Relaxed surfaces of KNiCu2O6 (Cmcm)

Miller indices refer to the conventional cell with roughly a = 8.5 Å, b = 4.9 Å, c = 12.7 Å. A slab's termination, or an adsorbate's site, needn't be the most stable one. Unless it was free, the lattice is the bulk crystal's, which may come from another functional.

A (001) slab (8 Cu, 4 K, 4 Ni and 24 O atoms, net moment 12 μB), relaxed in r2SCAN:
40
Lattice="4.9553 0 0 -0.1192 8.5129 0 0 0 28.357" pbc="T T F"
K 4.101 7.019 8.078
O 0.774 1.303 9.93
O 3.274 2.921 9.998
O 0.805 4.225 9.999
O 3.21 5.595 9.966
O 0.743 7.155 10.028
O 3.232 8.447 10.006
Cu 2.438 1.419 10.931
Cu -0.039 2.846 10.933
Ni 0.011 0.007 10.978
Ni 2.423 4.257 10.96
Cu 4.867 5.66 11.011
Cu 2.388 7.1 11.002
O 4.177 1.416 11.895
O 1.581 2.892 11.906
O 1.645 5.651 11.941
O 1.548 0.042 11.987
O 3.956 4.267 11.993
O 4.014 7.16 11.976
K 0.776 1.497 14.161
K 3.194 5.754 14.196
O 1.538 0.011 16.364
O 4.182 1.395 16.416
O 1.596 2.904 16.381
O 3.966 4.299 16.37
O 1.64 5.672 16.462
O 3.999 7.148 16.451
Cu 2.449 1.403 17.346
Ni 0.005 0 17.397
Cu -0.03 2.843 17.355
Ni 2.429 4.264 17.379
Cu 4.856 5.675 17.426
Cu 2.379 7.103 17.424
O 3.28 2.899 18.329
O 0.792 1.339 18.391
O 0.814 4.191 18.351
O 3.192 5.56 18.427
O 0.737 7.178 18.359
O 3.223 8.481 18.358
K 1.683 2.763 20.279

A (001) slab with F added as an adsorbate (16 Cu, 1 F, 8 K, 8 Ni and 48 O atoms, net moment 23 μB), relaxed in r2SCAN with the first 42 atoms held:
81
Lattice="4.8361 8.5129 0 -5.0745 8.5129 0 0 0 28.357" pbc="T T F"
K -0.854 7.019 6.828
K -0.974 15.532 6.828
O -1.681 2.921 8.748
O 0.805 4.225 8.749
O -1.746 5.595 8.716
O -4.301 9.816 8.68
O 0.655 9.816 8.68
O -1.8 11.434 8.748
O 0.685 12.738 8.749
O -1.865 14.108 8.716
O -4.212 7.155 8.778
O 0.743 7.155 8.778
O -1.724 8.447 8.756
O 3.232 8.447 8.756
Cu -0.039 2.846 9.683
Ni -2.533 4.257 9.71
Ni -5.063 8.52 9.728
Ni -0.108 8.52 9.728
Cu -2.636 9.931 9.681
Cu 2.319 9.931 9.681
Cu -0.158 11.359 9.683
Ni -2.652 12.769 9.71
Cu -0.088 5.66 9.761
Cu -2.568 7.1 9.752
Cu 2.388 7.1 9.752
Cu -0.208 14.173 9.761
O -0.778 1.416 10.645
O -0.897 9.929 10.645
O 1.581 2.892 10.656
O -1 4.267 10.743
O -3.311 5.651 10.691
O 1.645 5.651 10.691
O -0.941 7.16 10.726
O 4.014 7.16 10.726
O -3.526 8.555 10.737
O 1.429 8.555 10.737
O 1.462 11.405 10.656
O -1.119 12.78 10.743
K 0.776 1.497 12.911
K -1.762 5.754 12.946
K 3.194 5.754 12.946
K 0.656 10.01 12.911
O -0.996 4.345 15.077
O -0.929 7.208 15.126
O 1.405 8.579 15.085
O 1.532 11.455 15.061
O -0.769 1.404 15.154
O 1.558 2.896 15.178
O -3.384 5.702 15.171
O 1.639 5.678 15.191
O 3.971 7.145 15.2
O -3.517 8.471 15.19
O -0.96 9.965 15.179
O -1.112 12.729 15.21
Cu -0.062 2.871 16.101
Ni -2.555 4.293 16.07
Cu -0.109 5.719 16.121
Cu -2.614 7.115 16.143
Cu 2.354 7.127 16.145
Ni -0.141 8.552 16.107
Cu 2.314 9.968 16.062
Cu -0.191 11.365 16.136
Ni 2.382 4.264 16.176
Ni 4.804 8.52 16.162
Cu -2.658 9.947 16.179
Cu -0.248 14.195 16.202
O -1.694 2.952 17.019
O 0.748 4.241 17.083
O -1.826 5.688 17.065
O 0.721 7.227 17.059
O -1.729 8.475 17.088
O 3.177 8.521 17.071
O 0.631 9.96 17.066
O 0.705 12.698 17.079
O 0.537 15.688 17.138
O 0.734 1.345 17.155
O 3.146 5.59 17.176
O -1.937 11.43 17.186
K 1.106 2.837 19.415
K 1.776 11.319 19.356
F -0.994 2.835 20.494

A (001) slab (16 Cu, 8 K, 8 Ni and 48 O atoms, net moment 24 μB), relaxed in r2SCAN with the first 42 atoms held:
80
Lattice="4.8361 8.5129 0 -5.0745 8.5129 0 0 0 28.357" pbc="T T F"
K -0.854 7.019 6.828
K -0.974 15.532 6.828
O -1.681 2.921 8.748
O 0.805 4.225 8.749
O -1.746 5.595 8.716
O -4.301 9.816 8.68
O 0.655 9.816 8.68
O -1.8 11.434 8.748
O 0.685 12.738 8.749
O -1.865 14.108 8.716
O -4.212 7.155 8.778
O 0.743 7.155 8.778
O -1.724 8.447 8.756
O 3.232 8.447 8.756
Cu -0.039 2.846 9.683
Ni -2.533 4.257 9.71
Ni -5.063 8.52 9.728
Ni -0.108 8.52 9.728
Cu -2.636 9.931 9.681
Cu 2.319 9.931 9.681
Cu -0.158 11.359 9.683
Ni -2.652 12.769 9.71
Cu -0.088 5.66 9.761
Cu -2.568 7.1 9.752
Cu 2.388 7.1 9.752
Cu -0.208 14.173 9.761
O -0.778 1.416 10.645
O -0.897 9.929 10.645
O 1.581 2.892 10.656
O -1 4.267 10.743
O -3.311 5.651 10.691
O 1.645 5.651 10.691
O -0.941 7.16 10.726
O 4.014 7.16 10.726
O -3.526 8.555 10.737
O 1.429 8.555 10.737
O 1.462 11.405 10.656
O -1.119 12.78 10.743
K 0.776 1.497 12.911
K -1.762 5.754 12.946
K 3.194 5.754 12.946
K 0.656 10.01 12.911
O 1.535 11.467 15.05
O -1.001 4.335 15.082
O -0.877 7.192 15.088
O 1.418 8.563 15.065
O -0.963 9.938 15.141
O -0.756 1.398 15.167
O 1.561 2.889 15.171
O -3.386 5.7 15.191
O 1.657 5.669 15.202
O 3.971 7.142 15.233
O -3.536 8.44 15.219
O -1.114 12.727 15.2
Cu 2.321 9.958 16.041
Cu -0.056 2.863 16.106
Ni -2.551 4.29 16.078
Cu -0.109 5.72 16.111
Ni -0.136 8.533 16.079
Cu -0.192 11.354 16.1
Ni 2.391 4.255 16.173
Cu -2.617 7.097 16.164
Cu 2.354 7.124 16.165
Ni 4.798 8.507 16.202
Cu -2.652 9.923 16.157
Cu -0.251 14.196 16.221
O -1.687 2.95 17.049
O 0.62 9.952 17.041
O 0.754 4.236 17.092
O -1.813 5.68 17.082
O 0.721 7.224 17.063
O -1.716 8.456 17.081
O 3.16 8.526 17.105
O 0.7 12.695 17.082
O 0.742 1.334 17.189
O 3.144 5.558 17.209
O -1.912 11.403 17.178
O 0.478 15.681 17.211
K 1.525 11.244 19.002
K 1.505 2.843 19.075
